Relaxed structures from a DFT study of the solute Al on the (0001) surface of Ru (P63/mmc); unreconstructed, on the vicinal (01-19) surface with terraces 10.5 Å wide on average, between A and B steps in turn, one Al per 8.1 Å of step

They can include metastable forms, forms that only their symmetry keeps from distorting, and reference structures, such as a clean host or a free molecule. Many lattices were held, and may come from another functional.

A slab (1 Al and 138 Ru atoms), relaxed in PBEsol with the first 69 atoms held:
139
Lattice="8.0601 0 0 4.0301 21.3647 0 0 0 24.2" pbc="T T F"
Ru 2.687 12.112 5.488
Ru 5.373 12.112 5.488
Ru 8.06 12.112 5.488
Ru 1.343 1.81 5.565
Ru 4.03 1.81 5.565
Ru 6.717 1.81 5.565
Ru 4.03 14.392 5.949
Ru 6.717 14.392 5.949
Ru 9.403 14.392 5.949
Ru 2.687 4.09 6.026
Ru 5.373 4.09 6.026
Ru 8.06 4.09 6.026
Ru 5.373 16.673 6.41
Ru 8.06 16.673 6.41
Ru 10.747 16.673 6.41
Ru 1.343 6.371 6.487
Ru 4.03 6.371 6.487
Ru 6.717 6.371 6.487
Ru 2.687 8.651 6.949
Ru 5.373 8.651 6.949
Ru 8.06 8.651 6.949
Ru 4.03 18.954 6.872
Ru 6.717 18.954 6.872
Ru 9.403 18.954 6.872
Ru 5.373 21.234 7.333
Ru 8.06 21.234 7.333
Ru 10.747 21.234 7.333
Ru 4.03 10.932 7.41
Ru 6.717 10.932 7.41
Ru 9.403 10.932 7.41
Ru 2.687 2.15 7.794
Ru 5.373 2.15 7.794
Ru 8.06 2.15 7.794
Ru 2.687 13.213 7.871
Ru 5.373 13.213 7.871
Ru 8.06 13.213 7.871
Ru 1.343 4.431 8.255
Ru 4.03 4.431 8.255
Ru 6.717 4.431 8.255
Ru 4.03 15.493 8.332
Ru 6.717 15.493 8.332
Ru 9.403 15.493 8.332
Ru 2.687 6.711 8.717
Ru 5.373 6.711 8.717
Ru 8.06 6.711 8.717
Ru 5.373 17.774 8.793
Ru 8.06 17.774 8.793
Ru 10.747 17.774 8.793
Ru 4.03 8.992 9.178
Ru 6.717 8.992 9.178
Ru 9.403 8.992 9.178
Ru 4.03 20.054 9.255
Ru 6.717 20.054 9.255
Ru 9.403 20.054 9.255
Ru 2.687 11.272 9.639
Ru 5.373 11.272 9.639
Ru 8.06 11.272 9.639
Ru 1.343 0.97 9.716
Ru 4.03 0.97 9.716
Ru 6.717 0.97 9.716
Ru 4.03 13.553 10.1
Ru 6.717 13.553 10.1
Ru 9.403 13.553 10.1
Ru 2.687 3.251 10.177
Ru 5.373 3.251 10.177
Ru 8.06 3.251 10.177
Ru 5.373 15.834 10.562
Ru 8.06 15.834 10.562
Ru 10.747 15.834 10.562
Ru 1.343 5.534 10.637
Ru 4.03 5.531 10.639
Ru 6.717 5.531 10.639
Ru 4.031 18.12 11.016
Ru 6.716 18.12 11.016
Ru 9.403 18.126 11.023
Ru 2.686 7.82 11.093
Ru 5.373 7.822 11.093
Ru 8.061 7.82 11.093
Ru 5.373 20.418 11.482
Ru 8.06 20.4 11.481
Ru 10.747 20.4 11.481
Ru 4.029 10.115 11.557
Ru 6.718 10.115 11.557
Ru 9.403 10.117 11.559
Ru 2.677 1.33 11.952
Ru 5.373 1.323 11.974
Ru 8.07 1.33 11.952
Ru 2.686 12.381 12.036
Ru 5.373 12.379 12.034
Ru 8.06 12.381 12.036
Ru 1.343 3.589 12.435
Ru 4.027 3.588 12.425
Ru 6.719 3.588 12.425
Ru 4.031 14.655 12.513
Ru 6.716 14.655 12.513
Ru 9.403 14.654 12.511
Ru 2.686 5.868 12.88
Ru 5.373 5.863 12.877
Ru 8.061 5.868 12.88
Ru 5.373 16.919 12.945
Ru 8.059 16.928 12.953
Ru 10.748 16.928 12.953
Ru 4.03 8.143 13.321
Ru 6.717 8.143 13.321
Ru 9.403 8.141 13.324
Ru 4.026 19.217 13.407
Ru 6.721 19.217 13.407
Ru 9.403 19.217 13.422
Ru 3.982 0.134 13.826
Ru 6.765 0.134 13.826
Ru 2.687 10.468 13.822
Ru 5.373 10.464 13.821
Ru 8.06 10.468 13.822
Ru 1.343 0.163 13.86
Ru 4.028 12.737 14.203
Ru 6.718 12.737 14.203
Ru 9.403 12.738 14.204
Ru 2.675 2.437 14.275
Ru 8.072 2.437 14.275
Ru 5.373 2.451 14.324
Ru 5.373 14.994 14.649
Ru 1.343 4.698 14.726
Ru 4.032 4.69 14.73
Ru 6.714 4.69 14.73
Ru 8.06 14.992 14.65
Ru 10.747 14.992 14.65
Ru 4.041 17.305 15.103
Ru 6.706 17.305 15.103
Ru 9.403 17.312 15.11
Ru 2.686 7.019 15.167
Ru 5.373 7.013 15.161
Ru 8.061 7.019 15.167
Ru 5.373 19.47 15.51
Ru 8.06 19.467 15.541
Ru 10.747 19.467 15.541
Ru 4.03 9.172 15.584
Ru 6.716 9.172 15.584
Ru 9.403 9.173 15.585
Al 5.373 0.348 15.917

A slab (1 Al and 138 Ru atoms), relaxed in PBEsol with the first 69 atoms held:
139
Lattice="8.0601 0 0 4.0301 21.3647 0 0 0 24.2" pbc="T T F"
Ru 2.687 12.112 5.488
Ru 5.373 12.112 5.488
Ru 8.06 12.112 5.488
Ru 1.343 1.81 5.565
Ru 4.03 1.81 5.565
Ru 6.717 1.81 5.565
Ru 4.03 14.392 5.949
Ru 6.717 14.392 5.949
Ru 9.403 14.392 5.949
Ru 2.687 4.09 6.026
Ru 5.373 4.09 6.026
Ru 8.06 4.09 6.026
Ru 5.373 16.673 6.41
Ru 8.06 16.673 6.41
Ru 10.747 16.673 6.41
Ru 1.343 6.371 6.487
Ru 4.03 6.371 6.487
Ru 6.717 6.371 6.487
Ru 2.687 8.651 6.949
Ru 5.373 8.651 6.949
Ru 8.06 8.651 6.949
Ru 4.03 18.954 6.872
Ru 6.717 18.954 6.872
Ru 9.403 18.954 6.872
Ru 5.373 21.234 7.333
Ru 8.06 21.234 7.333
Ru 10.747 21.234 7.333
Ru 4.03 10.932 7.41
Ru 6.717 10.932 7.41
Ru 9.403 10.932 7.41
Ru 2.687 2.15 7.794
Ru 5.373 2.15 7.794
Ru 8.06 2.15 7.794
Ru 2.687 13.213 7.871
Ru 5.373 13.213 7.871
Ru 8.06 13.213 7.871
Ru 1.343 4.431 8.255
Ru 4.03 4.431 8.255
Ru 6.717 4.431 8.255
Ru 4.03 15.493 8.332
Ru 6.717 15.493 8.332
Ru 9.403 15.493 8.332
Ru 2.687 6.711 8.717
Ru 5.373 6.711 8.717
Ru 8.06 6.711 8.717
Ru 5.373 17.774 8.793
Ru 8.06 17.774 8.793
Ru 10.747 17.774 8.793
Ru 4.03 8.992 9.178
Ru 6.717 8.992 9.178
Ru 9.403 8.992 9.178
Ru 4.03 20.054 9.255
Ru 6.717 20.054 9.255
Ru 9.403 20.054 9.255
Ru 2.687 11.272 9.639
Ru 5.373 11.272 9.639
Ru 8.06 11.272 9.639
Ru 1.343 0.97 9.716
Ru 4.03 0.97 9.716
Ru 6.717 0.97 9.716
Ru 4.03 13.553 10.1
Ru 6.717 13.553 10.1
Ru 9.403 13.553 10.1
Ru 2.687 3.251 10.177
Ru 5.373 3.251 10.177
Ru 8.06 3.251 10.177
Ru 5.373 15.834 10.562
Ru 8.06 15.834 10.562
Ru 10.747 15.834 10.562
Ru 1.345 5.528 10.643
Ru 4.029 5.528 10.643
Ru 6.717 5.53 10.637
Ru 4.03 18.119 11.008
Ru 6.717 18.118 11.01
Ru 9.404 18.119 11.008
Ru 2.687 7.819 11.095
Ru 5.372 7.824 11.092
Ru 8.061 7.824 11.092
Ru 5.373 20.41 11.497
Ru 8.061 20.41 11.497
Ru 10.747 20.41 11.499
Ru 4.03 10.115 11.558
Ru 6.717 10.116 11.558
Ru 9.404 10.115 11.558
Ru 2.687 1.307 11.949
Ru 5.375 1.304 11.969
Ru 8.059 1.304 11.969
Ru 2.687 12.381 12.035
Ru 5.372 12.379 12.034
Ru 8.061 12.379 12.034
Ru 1.343 3.585 12.418
Ru 4.03 3.585 12.418
Ru 6.717 3.58 12.427
Ru 4.03 14.652 12.513
Ru 6.717 14.653 12.512
Ru 9.404 14.652 12.513
Ru 2.687 5.868 12.87
Ru 5.375 5.872 12.868
Ru 8.059 5.872 12.868
Ru 5.373 16.924 12.942
Ru 8.061 16.924 12.942
Ru 10.747 16.923 12.945
Ru 4.032 8.146 13.323
Ru 6.717 8.147 13.325
Ru 9.401 8.146 13.323
Ru 4.03 19.204 13.393
Ru 6.717 19.209 13.397
Ru 9.403 19.204 13.393
Ru 2.687 10.469 13.825
Ru 5.369 10.468 13.827
Ru 8.064 10.468 13.827
Ru 1.342 0.153 13.878
Ru 4.032 0.153 13.878
Ru 6.717 0.158 13.888
Ru 4.032 12.738 14.204
Ru 6.717 12.738 14.201
Ru 9.402 12.738 14.204
Ru 2.687 2.367 14.273
Ru 5.379 2.422 14.277
Ru 8.054 2.422 14.277
Ru 5.375 14.993 14.648
Ru 8.059 14.993 14.648
Ru 6.717 4.682 14.713
Ru 10.747 14.994 14.652
Ru 1.29 4.723 14.755
Ru 4.084 4.723 14.755
Ru 4.031 17.303 15.099
Ru 6.717 17.305 15.097
Ru 9.403 17.303 15.099
Ru 2.687 7.009 15.167
Ru 5.367 7.026 15.161
Ru 8.067 7.026 15.161
Ru 5.371 19.459 15.498
Ru 8.062 19.459 15.498
Ru 10.747 19.463 15.495
Ru 4.029 9.172 15.588
Ru 6.717 9.185 15.584
Ru 9.405 9.172 15.588
Al 2.687 3.574 16.459

A slab (1 Al and 138 Ru atoms), relaxed in PBEsol with the first 69 atoms held:
139
Lattice="8.0601 0 0 4.0301 21.3647 0 0 0 24.2" pbc="T T F"
Ru 2.687 12.112 5.488
Ru 5.373 12.112 5.488
Ru 8.06 12.112 5.488
Ru 1.343 1.81 5.565
Ru 4.03 1.81 5.565
Ru 6.717 1.81 5.565
Ru 4.03 14.392 5.949
Ru 6.717 14.392 5.949
Ru 9.403 14.392 5.949
Ru 2.687 4.09 6.026
Ru 5.373 4.09 6.026
Ru 8.06 4.09 6.026
Ru 5.373 16.673 6.41
Ru 8.06 16.673 6.41
Ru 10.747 16.673 6.41
Ru 1.343 6.371 6.487
Ru 4.03 6.371 6.487
Ru 6.717 6.371 6.487
Ru 2.687 8.651 6.949
Ru 5.373 8.651 6.949
Ru 8.06 8.651 6.949
Ru 4.03 18.954 6.872
Ru 6.717 18.954 6.872
Ru 9.403 18.954 6.872
Ru 5.373 21.234 7.333
Ru 8.06 21.234 7.333
Ru 10.747 21.234 7.333
Ru 4.03 10.932 7.41
Ru 6.717 10.932 7.41
Ru 9.403 10.932 7.41
Ru 2.687 2.15 7.794
Ru 5.373 2.15 7.794
Ru 8.06 2.15 7.794
Ru 2.687 13.213 7.871
Ru 5.373 13.213 7.871
Ru 8.06 13.213 7.871
Ru 1.343 4.431 8.255
Ru 4.03 4.431 8.255
Ru 6.717 4.431 8.255
Ru 4.03 15.493 8.332
Ru 6.717 15.493 8.332
Ru 9.403 15.493 8.332
Ru 2.687 6.711 8.717
Ru 5.373 6.711 8.717
Ru 8.06 6.711 8.717
Ru 5.373 17.774 8.793
Ru 8.06 17.774 8.793
Ru 10.747 17.774 8.793
Ru 4.03 8.992 9.178
Ru 6.717 8.992 9.178
Ru 9.403 8.992 9.178
Ru 4.03 20.054 9.255
Ru 6.717 20.054 9.255
Ru 9.403 20.054 9.255
Ru 2.687 11.272 9.639
Ru 5.373 11.272 9.639
Ru 8.06 11.272 9.639
Ru 1.343 0.97 9.716
Ru 4.03 0.97 9.716
Ru 6.717 0.97 9.716
Ru 4.03 13.553 10.1
Ru 6.717 13.553 10.1
Ru 9.403 13.553 10.1
Ru 2.687 3.251 10.177
Ru 5.373 3.251 10.177
Ru 8.06 3.251 10.177
Ru 5.373 15.834 10.562
Ru 8.06 15.834 10.562
Ru 10.747 15.834 10.562
Ru 1.343 5.531 10.637
Ru 4.029 5.529 10.636
Ru 6.718 5.529 10.636
Ru 4.029 18.123 11.01
Ru 6.718 18.123 11.01
Ru 9.403 18.122 11.009
Ru 2.686 7.819 11.093
Ru 5.373 7.82 11.091
Ru 8.061 7.819 11.093
Ru 5.373 20.415 11.493
Ru 8.059 20.417 11.494
Ru 10.748 20.417 11.494
Ru 4.029 10.109 11.558
Ru 6.717 10.109 11.558
Ru 9.403 10.115 11.556
Ru 2.686 1.313 11.966
Ru 5.373 1.31 11.969
Ru 8.061 1.313 11.966
Ru 2.697 12.378 12.031
Ru 8.049 12.378 12.031
Ru 5.373 12.374 12.057
Ru 1.343 3.586 12.425
Ru 4.029 3.586 12.425
Ru 6.718 3.586 12.425
Ru 4.035 14.649 12.504
Ru 6.712 14.649 12.504
Ru 9.403 14.647 12.528
Ru 2.687 5.861 12.877
Ru 5.373 5.861 12.875
Ru 8.06 5.861 12.877
Ru 5.373 16.928 12.938
Ru 8.063 16.94 12.934
Ru 10.744 16.94 12.934
Ru 4.035 8.129 13.317
Ru 6.712 8.129 13.317
Ru 9.403 8.138 13.322
Ru 4.033 19.22 13.398
Ru 6.714 19.22 13.398
Ru 9.403 19.217 13.403
Ru 2.692 10.458 13.818
Ru 5.373 10.458 13.823
Ru 8.055 10.458 13.818
Ru 1.343 0.169 13.886
Ru 4.03 0.159 13.881
Ru 6.717 0.159 13.881
Ru 9.403 12.647 14.203
Ru 4.043 12.732 14.207
Ru 6.704 12.732 14.207
Ru 2.685 2.429 14.272
Ru 5.373 2.43 14.271
Ru 8.062 2.429 14.272
Ru 5.373 14.999 14.65
Ru 1.343 4.693 14.726
Ru 4.03 4.689 14.726
Ru 6.716 4.689 14.726
Ru 8 15.043 14.677
Ru 10.807 15.043 14.677
Ru 4.032 17.315 15.093
Ru 6.715 17.315 15.093
Ru 9.403 17.327 15.097
Ru 2.684 7.012 15.163
Ru 5.373 7.003 15.162
Ru 8.063 7.012 15.163
Ru 5.373 19.484 15.503
Ru 8.056 19.476 15.504
Ru 10.751 19.476 15.504
Ru 4.031 9.163 15.579
Ru 6.715 9.163 15.579
Ru 9.403 9.175 15.586
Al 9.403 13.885 16.348
